Relaxed structures from a DFT study of interstitial H in amorphous In-Ga oxide (In:Ga = 2:1)

They can include metastable forms and reference structures, such as a clean host or a free molecule. Learned potentials proposed many of the starting structures, and made any amorphous part.

A periodic cell (Ga24HIn48O108, charge +1), relaxed in r2SCAN:
181
Lattice="13.1881 0 0 0 13.1881 0 0 0 13.1881" pbc="T T T"
In 2.477 0.864 0.179
In 8.297 0.985 0.245
O 2.817 11.917 0.221
O 7.507 7.389 0.348
O 11.945 10.625 0.35
In 0.744 11.225 0.402
O 10.215 12.907 0.515
O 2.409 7.047 0.604
O 10.559 8.201 0.592
Ga 4.443 11.167 0.795
O 3.72 3.61 0.927
Ga 0.58 7.015 0.97
Ga 8.8 8.536 0.962
O 8.198 10.283 0.981
In 11.865 0.939 1.077
In 10.011 4.065 1.092
O 0.699 0.321 1.196
O 6.375 1.987 1.325
O 11.875 3.054 1.254
Ga 0.223 4.023 1.409
O 7.562 4.81 1.436
O 0.379 8.766 1.526
Ga 11.745 9.306 1.637
O 9.031 2.386 1.834
O 5.611 8.452 1.838
O 3.563 0.847 2.04
O 12.919 5.778 2.03
O 7.774 13.011 1.955
In 9.452 11.842 2.214
In 3.601 7.667 2.341
Ga 7.118 3.298 2.427
In 6.797 6.655 2.355
O 5.199 11.383 2.449
In 5.78 0.261 2.465
O 4.72 5.99 2.57
O 0.688 11.271 2.636
O 1.346 3.608 2.773
O 10.069 5.294 2.792
O 8.316 8.232 2.764
O 3.032 9.579 2.792
In 6.8 9.978 2.844
In 3.389 2.89 2.936
O 10.932 10.483 2.934
O 10.985 0.21 2.995
In 1.913 13.046 3.119
O 11.641 8.075 3.213
O 5.432 3.455 3.427
Ga 11.503 6.243 3.411
In 1.04 9.303 3.515
In 9.692 1.751 3.71
O 1.924 7.279 3.882
O 8.469 10.75 3.906
O 7.963 3.102 4.143
In 1.352 5.219 4.133
In 9.844 8.839 4.075
In 12.186 11.929 4.071
O 6.96 5.819 4.224
Ga 3.897 10.301 4.244
Ga 5.022 5.26 4.303
O 0.375 0.208 4.508
O 5.726 0.642 4.478
O 2.666 1.494 4.506
O 3.108 11.911 4.528
O 3.224 4.429 4.568
In 8.904 5.014 4.63
O 10.661 3.311 4.726
O 12.602 5.551 4.741
O 5.593 9.76 4.659
O 10.01 6.808 5.026
O 8.867 0.437 5.099
O 0.086 10.275 5.146
In 6.198 2.54 5.255
O 4.618 6.834 5.438
O 2.816 9.541 5.644
In 4.069 0.197 5.69
Ga 1.199 1.249 5.785
In 8.999 11.568 5.806
O 5.478 4.391 6.04
In 2.756 7.483 5.977
O 11.099 11.833 5.956
O 9.853 9.403 6.098
Ga 11.376 2.899 6.314
Ga 6.285 9.551 6.341
O 7.214 8.029 6.521
In 1.594 11.097 6.452
In 3.405 3.804 6.632
O 1.628 5.735 6.572
Ga 8.83 1.212 6.732
O 4.546 2.012 6.667
In 12.707 6.185 6.682
O 7.164 11.131 6.702
O 12.463 1.425 6.76
O 1.561 2.775 6.792
O 8.227 5.394 6.788
In 6.16 6.225 6.774
In 11.82 9.912 6.784
O 2.132 13.101 6.824
In 9.219 7.463 6.899
O 7.267 2.098 7.078
O 12.927 8.172 7.236
O 9.868 2.604 7.319
O 12.154 4.15 7.504
O 4.799 12.463 7.537
O 9.335 12.946 7.71
O 10.912 6.601 7.944
O 13 11.368 7.872
In 11.548 12.945 7.976
In 8.317 3.791 8.139
O 2.756 7.755 8.075
O 5.409 9.659 8.159
Ga 6.295 11.566 8.313
In 5.617 1.736 8.43
In 0.271 2.593 8.422
O 2.399 10.643 8.445
O 3.853 4.717 8.471
Ga 3.608 9.246 8.709
In 2.147 5.817 8.789
O 5.831 6.635 8.829
O 11.117 9.468 8.809
In 3.093 12.748 8.8
O 8.739 8.22 8.929
H 1.043 8.562 8.945
Ga 11.354 5.034 9.011
Ga 12.053 7.849 9.032
O 13.1 6.082 9.212
O 6.509 0.011 9.393
O 6.604 3.425 9.38
O 7.817 10.879 9.433
O 12.152 1.298 9.501
O 3.832 1.449 9.48
O 9.513 4.913 9.473
In 6.722 8.351 9.583
O 1.508 3.62 9.75
O 0.5 8.747 9.746
Ga 9.594 10.075 9.656
O 1.255 12.999 9.695
In 8.642 12.991 9.745
O 8.921 1.972 9.835
O 10.533 11.947 9.822
In 0.58 10.985 9.852
Ga 9.238 6.712 9.953
In 5.298 5.109 10.197
O 11.856 4.019 10.491
O 3.547 8.856 10.511
O 4.089 11.737 10.475
O 10.908 7.23 10.597
Ga 2.851 2.48 10.68
In 10.697 2.368 10.95
O 2.146 6.129 10.947
O 7.692 6.668 10.864
Ga 0.091 0.609 10.986
Ga 7.668 2.804 10.998
In 0.398 4.897 11.171
O 3.933 3.863 11.32
In 5.376 13.165 11.305
O 6.402 9.315 11.365
In 1.73 8.052 11.485
O 9.536 9.999 11.522
Ga 3.425 10.425 11.55
O 12.905 12.004 11.54
O 1.459 1.704 11.705
O 6.633 4.16 11.834
O 1.556 10.102 11.824
O 8.511 12.674 11.81
O 6.719 1.499 11.889
In 10.812 11.699 12.031
O 11.871 1.191 12.145
O 4.893 6.301 12.131
In 7.609 10.819 12.14
O 4.048 1.322 12.157
O 9.136 2.855 12.356
Ga 11.113 7.043 12.421
O 12.988 6.986 12.439
In 7.897 5.566 12.608
O 10.036 5.583 12.812
In 5.545 8.118 12.809
In 5.262 2.864 12.92
In 3.187 5.227 12.87
O 5.83 11.889 12.909
O 1.105 4.498 13.062
O 4.076 9.602 13.089

A periodic cell (Ga24HIn48O108, charge +1), relaxed in HSE06:
181
Lattice="13.1881 0 0 0 13.1881 0 0 0 13.1881" pbc="T T T"
In 2.486 0.825 0.174
In 8.318 0.985 0.237
O 2.83 11.896 0.222
O 11.975 10.606 0.338
O 7.497 7.367 0.357
In 0.749 11.234 0.42
O 10.244 12.892 0.499
O 10.541 8.218 0.566
O 2.412 7.017 0.657
Ga 4.476 11.166 0.771
O 3.761 3.655 0.939
Ga 0.584 7.034 0.978
Ga 8.785 8.523 0.961
O 8.194 10.27 0.97
In 11.875 0.94 1.062
In 10.038 4.052 1.106
O 0.693 0.288 1.169
O 6.368 1.99 1.35
O 11.901 3.049 1.262
Ga 0.233 4.045 1.403
O 7.542 4.811 1.443
O 0.371 8.761 1.587
Ga 11.736 9.301 1.636
O 9.055 2.379 1.826
O 5.609 8.446 1.83
O 7.798 13.018 1.935
O 3.534 0.869 2.036
O 12.893 5.787 1.998
In 9.461 11.839 2.196
In 3.601 7.668 2.345
Ga 7.095 3.313 2.439
In 6.781 6.65 2.361
O 5.247 11.402 2.41
In 5.814 0.265 2.481
O 4.721 6.013 2.615
O 0.715 11.281 2.645
O 1.373 3.67 2.764
O 10.071 5.261 2.808
O 8.294 8.234 2.762
O 3.06 9.571 2.819
In 6.798 9.97 2.837
In 3.388 2.906 2.933
O 10.938 10.492 2.925
O 10.987 0.21 2.982
In 1.929 13.048 3.126
O 11.563 8.056 3.179
O 5.417 3.458 3.447
Ga 11.501 6.231 3.39
In 1.075 9.334 3.528
In 9.693 1.746 3.703
O 1.932 7.293 3.902
O 8.467 10.754 3.884
O 7.956 3.1 4.135
In 9.822 8.827 4.067
In 12.188 11.938 4.063
In 1.366 5.24 4.158
O 6.958 5.807 4.217
Ga 5.019 5.262 4.329
Ga 3.904 10.302 4.273
O 0.383 0.209 4.499
O 5.727 0.661 4.479
O 2.673 1.495 4.507
O 3.16 11.932 4.501
O 3.218 4.428 4.6
In 8.889 5.013 4.63
O 10.652 3.283 4.738
O 12.612 5.586 4.73
O 5.602 9.769 4.667
O 9.972 6.8 5.033
O 8.877 0.442 5.103
O 0.091 10.286 5.148
In 6.2 2.549 5.262
O 4.621 6.824 5.478
In 4.079 0.2 5.692
O 2.801 9.559 5.651
Ga 1.216 1.238 5.778
In 8.997 11.571 5.778
O 11.089 11.822 5.938
In 2.766 7.496 5.972
O 5.478 4.385 6.056
O 9.844 9.396 6.073
Ga 11.365 2.889 6.325
Ga 6.297 9.546 6.349
O 7.2 8.014 6.536
In 1.57 11.091 6.478
In 3.411 3.784 6.646
O 1.607 5.776 6.568
Ga 8.829 1.211 6.736
O 4.555 2.004 6.681
In 12.698 6.198 6.676
O 7.183 11.121 6.703
O 12.454 1.417 6.767
O 1.569 2.754 6.794
O 8.208 5.382 6.795
In 6.156 6.213 6.8
In 11.797 9.92 6.771
O 2.14 13.079 6.811
In 9.205 7.459 6.895
O 7.266 2.094 7.077
O 12.892 8.184 7.231
O 9.854 2.609 7.324
O 12.158 4.144 7.499
O 4.805 12.458 7.541
O 9.35 12.958 7.717
O 10.909 6.593 7.931
O 12.975 11.368 7.88
In 11.541 12.951 7.985
In 8.312 3.791 8.142
O 2.767 7.776 8.057
O 5.416 9.656 8.168
Ga 6.309 11.562 8.311
In 5.63 1.723 8.433
In 0.272 2.584 8.406
O 2.391 10.652 8.447
O 3.812 4.725 8.469
Ga 3.609 9.261 8.711
In 2.14 5.861 8.766
O 11.064 9.458 8.772
In 3.103 12.747 8.802
O 5.835 6.598 8.854
O 8.718 8.18 8.922
H 0.983 8.609 8.911
Ga 11.365 5.034 9.002
Ga 12.018 7.854 9.012
O 13.106 6.086 9.189
O 6.512 0.007 9.396
O 6.609 3.411 9.386
O 7.831 10.896 9.426
O 12.16 1.305 9.497
O 3.855 1.435 9.494
O 9.525 4.906 9.453
In 6.729 8.303 9.6
O 0.458 8.784 9.72
Ga 9.591 10.106 9.652
O 1.261 13.007 9.682
O 1.499 3.57 9.756
O 10.534 11.953 9.825
In 8.648 12.995 9.755
O 8.929 1.962 9.856
In 0.582 11.015 9.851
Ga 9.244 6.693 9.95
In 5.282 5.088 10.213
O 11.854 4.037 10.496
O 3.504 8.867 10.504
O 4.063 11.749 10.494
O 10.91 7.219 10.595
Ga 2.858 2.463 10.686
O 2.115 6.146 10.926
O 7.719 6.644 10.886
Ga 0.091 0.62 10.982
In 10.701 2.383 10.951
Ga 7.666 2.795 11.009
In 0.428 4.853 11.141
O 3.919 3.861 11.325
In 5.373 13.171 11.3
In 1.664 8.064 11.428
O 6.435 9.284 11.365
O 9.541 10.016 11.511
O 12.897 12.017 11.522
Ga 3.404 10.422 11.557
O 1.484 1.669 11.713
O 6.63 4.155 11.844
O 1.539 10.099 11.831
O 8.51 12.672 11.812
O 6.721 1.496 11.908
In 10.826 11.678 12.03
O 11.887 1.23 12.141
O 4.869 6.311 12.115
In 7.617 10.816 12.133
O 4.062 1.323 12.177
O 9.14 2.854 12.354
Ga 11.118 7.041 12.422
O 12.994 7.042 12.453
In 7.909 5.548 12.624
O 10.045 5.579 12.842
In 5.548 8.108 12.805
In 5.265 2.862 12.935
In 3.184 5.235 12.873
O 5.841 11.872 12.862
O 1.105 4.504 13.042
O 4.099 9.603 13.074

A periodic cell (Ga24HIn48O108, charge +1), relaxed in r2SCAN:
181
Lattice="13.1881 0 0 0 13.1881 0 0 0 13.1881" pbc="T T T"
In 2.481 0.882 0.191
In 8.298 0.97 0.249
O 11.979 10.575 0.346
O 7.542 7.373 0.374
In 0.776 11.193 0.367
O 2.787 11.952 0.382
O 10.238 12.877 0.5
O 10.581 8.184 0.615
O 2.467 6.918 0.773
Ga 4.401 11.137 0.816
O 3.752 3.635 0.927
Ga 0.646 7.041 0.945
Ga 8.829 8.524 0.986
O 8.203 10.261 0.998
In 11.863 0.944 1.061
In 9.985 4.051 1.09
O 0.711 0.441 1.251
O 6.378 1.985 1.338
O 11.86 3.063 1.263
Ga 0.25 3.959 1.32
O 7.591 4.791 1.442
O 0.417 8.759 1.569
Ga 11.78 9.285 1.651
O 9.042 2.359 1.839
O 5.66 8.441 1.865
O 13.002 5.743 1.978
O 7.776 12.992 1.952
O 3.589 0.878 2.062
In 9.465 11.829 2.205
Ga 7.127 3.288 2.436
In 6.859 6.635 2.39
In 3.664 7.657 2.377
In 5.776 0.244 2.454
O 5.18 11.361 2.479
O 4.792 5.982 2.599
O 0.687 11.31 2.622
O 1.38 3.551 2.685
O 3.078 9.587 2.732
O 10.053 5.312 2.795
O 8.367 8.21 2.8
In 3.424 2.89 2.933
In 6.819 9.981 2.858
O 10.951 10.457 2.935
O 10.975 0.207 2.99
In 1.896 13.1 3.107
O 11.639 8.014 3.199
Ga 11.577 6.177 3.26
O 5.441 3.451 3.456
In 1.117 9.38 3.531
In 9.688 1.739 3.722
In 1.368 5.238 3.899
O 1.94 7.283 3.894
O 8.479 10.77 3.89
O 7.977 3.099 4.142
In 9.898 8.828 4.076
In 12.196 11.954 4.059
Ga 3.931 10.366 4.17
Ga 5.048 5.239 4.314
O 7.032 5.809 4.262
O 0.384 0.237 4.535
O 5.725 0.626 4.474
O 2.677 1.543 4.539
O 3.084 11.938 4.521
O 3.187 4.48 4.6
O 12.645 5.462 4.61
O 10.632 3.328 4.74
In 8.97 5.001 4.688
O 5.588 9.769 4.665
O 8.849 0.458 5.129
O 0.068 10.313 5.125
O 10.217 6.731 5.231
In 6.248 2.502 5.263
O 4.634 6.814 5.421
O 2.743 9.551 5.506
In 4.064 0.199 5.694
Ga 1.197 1.319 5.8
In 8.989 11.578 5.795
In 2.764 7.486 5.888
O 11.083 11.865 5.931
O 5.511 4.37 6.035
O 9.828 9.414 6.055
Ga 11.376 2.942 6.322
Ga 6.279 9.56 6.347
In 12.255 6.343 6.402
In 1.584 11.148 6.418
O 7.211 8.03 6.464
In 3.501 3.75 6.644
H 1.213 4.755 6.55
O 4.597 1.983 6.681
O 1.35 5.725 6.669
O 7.174 11.129 6.718
Ga 8.854 1.213 6.774
O 12.498 1.496 6.769
O 1.525 2.938 6.759
O 8.243 5.403 6.82
In 6.181 6.22 6.764
In 11.806 9.957 6.763
O 2.131 13.167 6.837
In 9.185 7.536 6.963
O 7.292 2.103 7.105
O 12.854 8.163 7.144
O 9.894 2.606 7.351
O 12.117 4.261 7.449
O 4.804 12.457 7.54
O 9.361 12.943 7.739
O 12.994 11.399 7.844
O 2.829 7.669 7.932
O 10.86 6.668 8.036
In 11.56 12.956 7.988
O 5.394 9.637 8.131
In 8.34 3.8 8.175
Ga 6.288 11.558 8.33
In 0.213 2.679 8.448
O 3.805 4.753 8.442
O 2.413 10.647 8.358
In 5.641 1.713 8.461
Ga 3.551 9.21 8.601
O 10.981 9.458 8.68
In 2.097 5.857 8.811
O 5.833 6.605 8.812
In 3.099 12.723 8.813
Ga 11.38 5.106 9.023
Ga 12.108 7.934 9.018
O 8.655 8.227 8.961
O 13.088 6.134 9.335
O 6.511 0.007 9.414
O 6.604 3.426 9.39
O 12.175 1.269 9.49
O 3.815 1.452 9.456
O 9.531 4.916 9.514
O 7.797 10.891 9.455
In 6.648 8.329 9.61
O 1.516 3.644 9.741
Ga 9.56 10.064 9.659
O 1.272 12.927 9.729
O 8.916 1.961 9.842
In 0.558 10.948 9.848
In 8.648 12.974 9.774
O 0.193 8.909 9.933
O 10.543 11.936 9.865
Ga 9.22 6.723 9.97
In 5.303 5.105 10.197
O 11.916 3.945 10.384
O 3.518 8.785 10.39
O 4.144 11.694 10.466
O 10.861 7.264 10.625
Ga 2.847 2.485 10.663
In 10.701 2.366 10.936
O 7.657 6.652 10.87
Ga 0.107 0.591 10.992
Ga 7.672 2.796 11.012
O 2.156 6.174 10.969
In 0.385 4.928 11.162
In 1.536 8.109 11.249
O 3.939 3.86 11.302
In 5.389 13.136 11.339
O 6.36 9.315 11.382
O 9.512 9.983 11.53
Ga 3.52 10.301 11.467
O 12.931 12.014 11.605
O 1.478 1.689 11.686
O 6.641 4.147 11.847
O 1.665 10.122 11.827
O 8.468 12.663 11.834
O 6.717 1.494 11.9
In 10.841 11.642 12.039
O 11.898 1.234 12.142
O 4.928 6.289 12.131
O 4.056 1.308 12.16
In 7.594 10.804 12.162
O 9.146 2.842 12.361
Ga 11.113 7.05 12.419
O 12.993 6.963 12.46
In 7.905 5.558 12.606
In 3.2 5.241 12.845
O 10.047 5.571 12.822
In 5.266 2.857 12.921
In 5.576 8.087 12.851
O 1.136 4.431 12.995
O 5.814 11.878 12.963
O 4.105 9.578 13.073

A periodic cell (Ga24HIn48O108, charge +1), relaxed in HSE06:
181
Lattice="13.1881 0 0 0 13.1881 0 0 0 13.1881" pbc="T T T"
In 2.495 0.841 0.178
In 8.315 0.971 0.241
O 12.007 10.568 0.339
O 7.531 7.355 0.383
In 0.776 11.228 0.376
O 2.814 11.93 0.351
O 10.261 12.866 0.485
O 10.564 8.204 0.59
O 2.462 6.902 0.801
Ga 4.444 11.144 0.785
O 3.792 3.677 0.935
In 11.874 0.941 1.043
Ga 0.643 7.046 0.956
Ga 8.814 8.513 0.986
O 8.201 10.252 0.987
In 10.006 4.037 1.103
O 0.705 0.371 1.204
O 11.884 3.054 1.259
Ga 0.256 3.982 1.317
O 6.367 1.988 1.365
O 7.571 4.792 1.447
O 0.399 8.739 1.628
Ga 11.772 9.282 1.642
O 9.062 2.353 1.831
O 5.659 8.44 1.851
O 7.795 13.001 1.934
O 12.984 5.748 1.972
O 3.558 0.891 2.053
In 9.473 11.832 2.185
Ga 7.1 3.305 2.448
In 6.846 6.632 2.394
In 3.665 7.665 2.367
O 5.224 11.381 2.438
In 5.806 0.25 2.473
O 4.791 6.012 2.64
O 0.711 11.311 2.63
O 1.404 3.597 2.674
O 10.059 5.275 2.81
O 8.348 8.214 2.798
O 3.097 9.577 2.771
In 6.815 9.977 2.845
In 3.423 2.899 2.924
O 10.954 10.467 2.919
O 10.977 0.206 2.976
In 1.911 13.093 3.11
O 11.565 8.001 3.177
Ga 11.564 6.171 3.265
O 5.422 3.46 3.474
In 1.134 9.398 3.536
In 9.685 1.733 3.713
In 1.378 5.256 3.912
O 1.949 7.293 3.918
O 8.476 10.776 3.868
O 7.964 3.089 4.134
In 9.877 8.853 4.055
In 12.2 11.961 4.051
Ga 3.932 10.356 4.213
Ga 5.043 5.247 4.336
O 7.037 5.794 4.251
O 0.386 0.247 4.509
O 5.719 0.649 4.476
O 2.681 1.541 4.533
O 3.128 11.953 4.502
O 3.177 4.487 4.623
O 12.659 5.489 4.607
In 8.96 4.988 4.689
O 5.602 9.781 4.669
O 10.615 3.301 4.755
O 8.859 0.46 5.13
O 0.083 10.323 5.126
In 6.24 2.516 5.27
O 10.213 6.686 5.254
O 4.641 6.808 5.46
O 2.751 9.567 5.537
In 4.066 0.206 5.698
Ga 1.206 1.308 5.786
In 8.985 11.584 5.768
In 2.781 7.498 5.889
O 11.069 11.838 5.9
O 5.504 4.37 6.047
O 9.82 9.391 6.03
Ga 11.361 2.929 6.337
In 12.234 6.341 6.399
Ga 6.293 9.552 6.353
In 1.568 11.141 6.442
O 7.203 8.014 6.484
H 1.212 4.777 6.56
O 4.593 1.986 6.691
In 3.493 3.746 6.651
O 1.338 5.742 6.678
In 11.786 9.959 6.749
O 7.189 11.122 6.712
Ga 8.847 1.213 6.773
O 12.484 1.484 6.769
O 1.526 2.917 6.754
O 8.219 5.388 6.826
In 6.177 6.209 6.792
O 2.131 13.148 6.82
In 9.182 7.523 6.954
O 7.282 2.095 7.103
O 12.814 8.166 7.129
O 9.871 2.611 7.35
O 12.114 4.244 7.46
O 4.807 12.461 7.545
O 9.381 12.957 7.74
O 12.966 11.4 7.841
O 2.832 7.691 7.924
O 10.86 6.661 8.039
In 11.558 12.965 8.003
O 5.403 9.638 8.137
In 8.333 3.799 8.179
Ga 6.302 11.559 8.321
In 0.224 2.67 8.424
O 3.766 4.76 8.438
O 2.408 10.656 8.359
In 5.643 1.704 8.461
Ga 3.554 9.227 8.608
O 10.953 9.454 8.657
In 2.095 5.898 8.802
O 5.833 6.578 8.838
In 3.102 12.72 8.818
Ga 11.389 5.106 9.029
Ga 12.092 7.941 9.001
O 8.649 8.197 8.95
O 13.096 6.134 9.328
O 6.513 0.005 9.415
O 6.608 3.409 9.396
O 7.817 10.911 9.437
O 12.189 1.286 9.485
O 3.827 1.441 9.468
O 9.535 4.91 9.494
In 6.666 8.291 9.62
O 1.5 3.603 9.75
Ga 9.567 10.093 9.65
O 1.265 12.92 9.71
In 0.544 10.958 9.84
In 8.656 12.979 9.778
O 8.928 1.953 9.864
O 0.173 8.928 9.914
O 10.547 11.946 9.862
Ga 9.23 6.71 9.965
In 5.296 5.088 10.214
O 11.897 3.979 10.424
O 3.474 8.813 10.391
O 4.108 11.713 10.491
O 10.863 7.25 10.629
Ga 2.85 2.478 10.664
In 10.707 2.381 10.943
O 7.685 6.634 10.887
Ga 0.109 0.596 10.982
Ga 7.673 2.786 11.021
O 2.135 6.193 10.956
In 0.408 4.908 11.141
In 1.492 8.118 11.234
O 3.928 3.862 11.304
In 5.387 13.144 11.331
O 6.41 9.287 11.377
O 9.524 10.008 11.515
Ga 3.475 10.315 11.483
O 12.924 12.02 11.585
O 1.504 1.652 11.689
O 8.472 12.666 11.829
O 6.721 1.493 11.92
O 6.641 4.143 11.853
O 1.634 10.108 11.854
In 10.857 11.63 12.035
O 11.908 1.252 12.133
O 4.908 6.302 12.12
O 4.074 1.314 12.176
In 7.61 10.805 12.153
O 9.15 2.84 12.361
Ga 11.113 7.043 12.423
O 12.993 6.996 12.476
In 7.914 5.545 12.619
In 3.199 5.248 12.847
In 5.583 8.086 12.837
In 5.271 2.857 12.934
O 10.047 5.569 12.857
O 5.835 11.865 12.912
O 1.136 4.447 12.985
O 4.13 9.584 13.057

A periodic cell (Ga24HIn48O108, charge +1), relaxed in r2SCAN:
181
Lattice="13.1881 0 0 0 13.1881 0 0 0 13.1881" pbc="T T T"
In 2.472 0.85 0.202
In 8.296 0.991 0.264
O 7.502 7.385 0.323
O 2.804 11.926 0.254
In 0.712 11.101 0.444
O 11.854 10.596 0.451
O 10.545 8.147 0.589
O 10.22 12.978 0.583
O 2.44 6.945 0.72
Ga 4.446 11.176 0.784
O 3.749 3.635 0.931
Ga 8.794 8.533 0.932
Ga 0.622 7.04 0.955
O 8.206 10.287 0.958
In 11.897 0.996 1.064
In 10.001 4.07 1.083
O 6.394 1.982 1.333
O 11.871 3.096 1.267
O 0.746 0.556 1.368
Ga 0.245 4.032 1.381
O 7.566 4.798 1.428
O 0.358 8.766 1.559
Ga 11.7 9.242 1.683
O 9.032 2.393 1.847
O 5.625 8.436 1.837
O 12.897 5.785 1.955
O 7.77 13.013 1.978
O 3.606 0.86 2.075
In 9.432 11.829 2.223
Ga 7.129 3.293 2.438
In 6.816 6.641 2.35
In 3.629 7.634 2.356
In 5.77 0.27 2.492
O 5.194 11.379 2.456
O 4.766 5.963 2.568
O 0.716 11.313 2.609
O 8.308 8.232 2.741
O 3.067 9.588 2.684
O 1.359 3.642 2.761
O 10.044 5.315 2.773
In 6.788 9.959 2.833
In 3.392 2.905 2.92
O 11.056 0.26 3.026
O 10.871 10.459 2.963
In 1.909 13.089 3.141
O 11.584 8.037 3.205
Ga 11.537 6.203 3.319
O 5.445 3.431 3.44
In 1.11 9.297 3.511
In 9.694 1.752 3.719
O 1.948 7.247 3.835
O 8.419 10.748 3.908
In 12.162 11.9 4.002
In 9.809 8.796 4.09
Ga 3.912 10.332 4.14
O 7.967 3.096 4.159
In 1.38 5.21 4.154
O 6.984 5.818 4.233
Ga 5.043 5.242 4.296
O 5.713 0.633 4.514
O 2.568 1.505 4.509
O 3.152 11.942 4.537
O 3.247 4.403 4.577
In 8.921 5.015 4.635
O 10.641 3.359 4.696
O 12.601 5.537 4.689
O 5.568 9.761 4.676
O 0.539 13.01 4.831
O 13.149 10.21 5.02
O 8.863 0.451 5.123
O 9.996 6.808 5.068
In 6.215 2.531 5.276
O 4.629 6.835 5.393
O 2.62 9.556 5.389
In 4.083 0.193 5.76
In 8.983 11.57 5.782
Ga 1.21 1.271 5.856
In 2.765 7.526 5.91
O 11.062 11.865 5.888
O 5.494 4.39 6.046
O 9.817 9.418 6.096
In 1.491 11.29 6.137
Ga 11.368 2.994 6.284
Ga 6.313 9.582 6.338
O 1.618 5.786 6.526
O 7.221 8.052 6.548
In 3.428 3.815 6.646
In 12.695 6.251 6.603
O 12.488 1.52 6.652
O 4.555 2.019 6.681
In 6.163 6.241 6.744
In 11.804 9.917 6.694
O 7.157 11.178 6.71
Ga 8.849 1.214 6.763
O 1.581 2.808 6.849
O 8.224 5.398 6.811
In 9.224 7.459 6.922
O 2.184 13.151 6.915
O 7.269 2.06 7.108
O 12.959 8.216 7.163
O 9.881 2.631 7.303
O 12.161 4.225 7.466
O 4.775 12.472 7.636
O 13.005 11.397 7.705
O 9.432 12.972 7.752
In 11.62 13.034 7.778
O 10.963 6.673 7.943
O 3.004 7.676 7.976
O 2.481 10.499 8.136
In 8.305 3.788 8.152
O 5.48 9.674 8.187
Ga 6.311 11.576 8.345
In 5.596 1.65 8.447
In 0.243 2.703 8.449
O 3.84 4.7 8.492
H 1.67 10.058 8.454
Ga 3.728 9.158 8.707
In 2.172 5.876 8.759
O 5.851 6.593 8.814
O 11.141 9.532 8.767
In 2.954 12.675 8.878
Ga 11.387 5.12 8.989
Ga 12.203 7.933 8.983
O 8.775 8.229 8.953
O 13.167 6.146 9.203
O 12.2 1.282 9.431
O 6.596 3.368 9.386
O 9.551 4.92 9.441
O 7.917 10.921 9.422
O 6.554 13.167 9.444
O 3.801 1.37 9.517
In 6.755 8.273 9.59
Ga 9.597 9.998 9.665
O 8.948 1.951 9.831
O 1.533 3.627 9.781
O 0.305 8.992 9.839
O 1.082 12.677 9.752
In 8.742 12.961 9.761
In 12.928 11.002 9.87
O 10.757 11.886 9.894
Ga 9.287 6.702 9.972
In 5.295 5.068 10.183
O 11.926 4.012 10.386
O 3.427 8.903 10.475
O 3.994 11.712 10.503
O 10.947 7.22 10.589
Ga 2.854 2.479 10.682
O 7.717 6.639 10.84
In 10.715 2.414 10.927
O 2.156 6.178 10.933
Ga 0.081 0.554 10.991
Ga 7.669 2.754 10.998
In 0.427 4.923 11.164
O 3.94 3.849 11.325
In 1.51 8.1 11.261
O 6.411 9.297 11.321
In 5.32 13.149 11.297
O 9.524 9.956 11.529
O 1.504 1.583 11.642
Ga 3.283 10.416 11.595
O 6.643 4.124 11.825
O 12.844 12.035 11.784
O 8.616 12.633 11.82
O 6.737 1.445 11.898
O 11.916 1.292 12.13
O 4.934 6.284 12.108
O 1.537 9.973 12.079
In 7.589 10.813 12.114
O 4.061 1.323 12.206
In 10.733 11.677 12.161
O 9.144 2.837 12.348
O 12.995 6.943 12.438
Ga 11.119 7.013 12.412
In 7.879 5.553 12.597
O 10.026 5.551 12.768
In 5.535 8.117 12.791
In 5.277 2.858 12.937
In 3.2 5.245 12.856
O 5.853 11.902 12.9
O 1.141 4.42 13.02
O 4.138 9.628 13.057
